Relaxed point defects in Te2O5 (P21)

Each is one defect in a periodic cell, named by the atoms that it adds and removes. Nearby atoms may have rearranged, and its site needn't be the most stable one. Unless it was free, the lattice is the bulk crystal's, which may come from another functional.

As in place of one Te atom (AsO40Te15, charge -1), loosely relaxed in r2SCAN:
56
Lattice="0 9.4602 0 -3.425 4.7301 -7.8245 -10.8208 0 -0.092" pbc="T T T"
As -12.884 6.611 -7.837
Te -7.484 6.584 -7.778
Te -12.892 11.32 -7.824
Te -7.481 11.325 -7.782
O -11.604 7.782 -7.229
O -11.564 12.536 -7.176
O -6.139 12.565 -7.18
O -8.86 7.817 -7.128
O -6.154 7.809 -7.133
O -3.409 7.817 -7.099
O -8.858 12.582 -7.144
O -3.435 12.564 -7.08
O -12.915 5.815 -6.265
O -10.168 9.839 -6.269
O -10.177 5.117 -6.227
O -4.769 5.14 -6.229
O -4.741 9.855 -6.217
O -12.899 10.46 -6.17
O -7.504 5.73 -6.122
O -7.493 10.499 -6.106
Te -3.359 4.856 -4.965
Te -8.849 4.703 -4.913
Te -8.835 9.46 -4.942
Te -3.422 9.456 -4.889
O -3.755 6.453 -4.063
O -9.143 6.331 -4.026
O -9.128 11.061 -4.026
O -3.71 11.084 -4
O -10.457 3.953 -3.86
O -5.011 4.044 -3.867
O -10.497 8.705 -3.928
O -5.112 8.762 -3.858
Te -5.37 2.425 -3.026
Te -10.814 7.092 -3.036
Te -5.423 7.13 -2.992
Te -10.783 2.329 -2.944
O -6.749 3.408 -1.839
O -1.354 3.386 -1.767
O -6.776 8.129 -1.798
O -1.335 8.128 -1.773
O -9.505 7.5 -1.697
O -4.089 7.484 -1.667
O -9.488 2.735 -1.617
O -4.086 2.771 -1.644
O -5.43 0.747 -0.791
O -2.705 0.726 -0.752
O -10.797 0.783 -0.822
O -10.827 5.479 -0.846
O -8.111 5.464 -0.786
O -5.421 5.458 -0.774
O -8.163 0.751 -0.739
O -2.692 5.435 -0.707
Te -6.827 4.186 -0.144
Te -1.342 4.193 -0.085
Te -6.833 9 -0.139
Te -1.336 8.997 -0.116

As in place of one Te atom (AsO40Te15, charge +1), loosely relaxed in r2SCAN:
56
Lattice="0 9.4602 0 -3.425 4.7301 -7.8245 -10.8208 0 -0.092" pbc="T T T"
Te -12.913 6.536 -7.86
Te -10.213 13.654 -7.88
Te -7.491 6.522 -7.76
Te -12.896 11.272 -7.829
Te -7.498 11.268 -7.765
O -11.518 7.669 -7.242
O -8.823 7.816 -7.18
O -11.526 12.436 -7.167
O -6.128 7.72 -7.093
O -8.835 12.545 -7.095
O -6.144 12.455 -7.084
O -3.449 12.512 -7.054
O -3.4 7.748 -7.028
O -10.206 9.772 -6.332
O -10.208 5.095 -6.198
O -4.932 5.086 -6.172
O -12.881 10.374 -6.198
O -12.993 5.543 -6.072
O -7.544 5.699 -6.09
O -4.741 9.762 -6.143
O -7.528 10.406 -6.117
As -3.652 5.392 -5.087
Te -8.87 4.721 -4.86
Te -8.921 9.448 -4.95
Te -3.35 9.471 -4.848
O -3.799 6.857 -4.294
O -9.277 11.105 -4.153
O -9.169 6.37 -4.029
O -3.48 11.158 -4.01
O -10.575 8.702 -3.915
O -10.527 4.03 -3.839
O -3.871 4.297 -3.75
O -5.045 9.059 -3.623
Te -4.975 2.707 -3.204
Te -10.876 2.366 -3.059
Te -10.847 7.065 -3.041
Te -5.463 7.368 -2.93
O -6.587 3.435 -1.953
O -6.822 8.116 -1.75
O -9.499 2.655 -1.733
O -1.333 3.292 -1.675
O -9.536 7.457 -1.689
O -1.38 8.052 -1.747
O -3.969 2.734 -1.635
O -4.072 7.484 -1.628
O -10.879 0.689 -0.77
O -5.472 0.726 -0.762
O -8.161 5.35 -0.829
O -10.85 5.41 -0.804
O -5.441 5.488 -0.816
O -8.204 0.58 -0.703
O -2.753 0.607 -0.712
O -2.722 5.381 -0.692
Te -6.771 4.177 -0.227
Te -1.398 8.855 -0.076
Te -1.385 4.174 -0.046

As in place of one Te atom (AsO40Te15, atomic moments summing to 0.9 μB), loosely relaxed in r2SCAN:
56
Lattice="0 9.4602 0 -3.425 4.7301 -7.8245 -10.8208 0 -0.092" pbc="T T T"
Te -12.888 11.298 -7.851
Te -12.862 6.529 -7.802
Te -7.471 11.292 -7.782
Te -7.47 6.544 -7.748
O -11.466 7.771 -7.236
O -8.796 7.843 -7.161
O -11.529 12.48 -7.208
O -6.126 7.755 -7.091
O -6.14 12.496 -7.118
O -3.459 12.502 -7.083
O -8.825 12.557 -7.124
O -3.433 7.826 -7.003
O -10.148 9.859 -6.316
O -10.2 5.096 -6.236
O -4.883 5.108 -6.213
O -4.744 9.87 -6.169
O -12.875 10.41 -6.206
O -7.53 5.698 -6.093
O -7.498 10.446 -6.123
O -12.991 5.197 -5.77
As -3.698 5.205 -4.988
Te -8.885 4.72 -4.882
Te -8.88 9.478 -4.939
Te -3.373 9.488 -4.883
O -3.823 6.711 -4.226
O -9.177 6.373 -4.058
O -9.214 11.113 -4.091
O -3.537 11.163 -4.014
O -10.554 8.722 -3.935
O -10.51 4.025 -3.829
O -4.373 4.229 -3.709
O -5.073 8.972 -3.705
Te -5.129 2.53 -3.105
Te -10.852 7.088 -3.06
Te -10.85 2.37 -3.01
Te -5.443 7.278 -2.988
O -6.611 3.432 -1.911
O -1.392 8.041 -1.766
O -6.771 8.089 -1.78
O -9.506 2.69 -1.677
O -1.341 3.316 -1.683
O -9.531 7.479 -1.717
O -4.075 7.475 -1.66
O -3.992 2.73 -1.627
O -8.099 0.626 -0.807
O -10.879 0.677 -0.835
O -5.427 0.738 -0.784
O -10.825 5.425 -0.833
O -8.121 5.41 -0.832
O -5.408 5.489 -0.822
O -2.734 0.641 -0.72
O -2.703 5.399 -0.71
Te -6.75 4.217 -0.2
Te -6.769 8.936 -0.111
Te -1.374 8.886 -0.106
Te -1.365 4.198 -0.041
